Relaxed surfaces of O4Cs8Rb3 (P-3m1)

Miller indices refer to the conventional cell with roughly a = 8.6 Å, c = 12.7 Å. A slab's termination, or an adsorbate's site, needn't be the most stable one. Unless it was free, the lattice is the bulk crystal's, which may come from another functional.

A (01-13) slab (24 Cs, 12 O and 9 Rb atoms), relaxed in r2SCAN+rVV10 with the first 18 atoms held:
45
Lattice="8.2624 0 0 -4.1312 24.5073 0 0 0 27.7729" pbc="T T F"
Rb 4.131 17.311 12.128
O 0 6.268 12.403
O 4.131 6.268 12.403
Rb 0 19.731 12.678
Cs 2.066 4.487 13.164
Cs 6.197 4.487 13.164
Cs 0 11.182 13.368
Cs 4.131 11.192 13.351
O 2.066 9.401 14.129
O 6.197 9.401 14.129
Rb 4.131 21.655 14.129
Cs 0 7.611 14.908
Cs 4.131 7.621 14.891
Cs -2.066 14.316 15.094
Cs 2.066 14.316 15.094
Rb 0 23.579 15.58
O 0 12.535 15.856
O 4.131 12.535 15.856
Cs 2.063 1.558 8.339
Cs 6.199 1.558 8.339
O 0 24.326 9.316
O 4.131 24.315 9.343
Cs -2.069 22.578 9.447
Cs 2.069 22.578 9.447
Cs 0 4.857 9.922
Cs 4.131 4.855 9.924
Rb 0 15.204 10.619
O 2.064 3.105 10.698
O 6.198 3.105 10.698
Cs 0 1.35 11.638
Cs 4.131 1.339 11.629
Cs 2.063 8.043 11.639
Cs 6.199 8.043 11.639
Rb 0 1.598 16.602
Cs 2.056 10.763 16.608
Cs 6.207 10.763 16.608
Cs 0 17.43 17.271
O -2.072 15.688 17.494
O 2.072 15.688 17.494
Cs 4.131 17.455 17.499
Rb 4.131 3.855 17.697
Cs 0 13.923 18.393
Cs 4.131 13.9 18.367
Rb 0 5.958 19.286
Rb 4.131 8.352 19.888
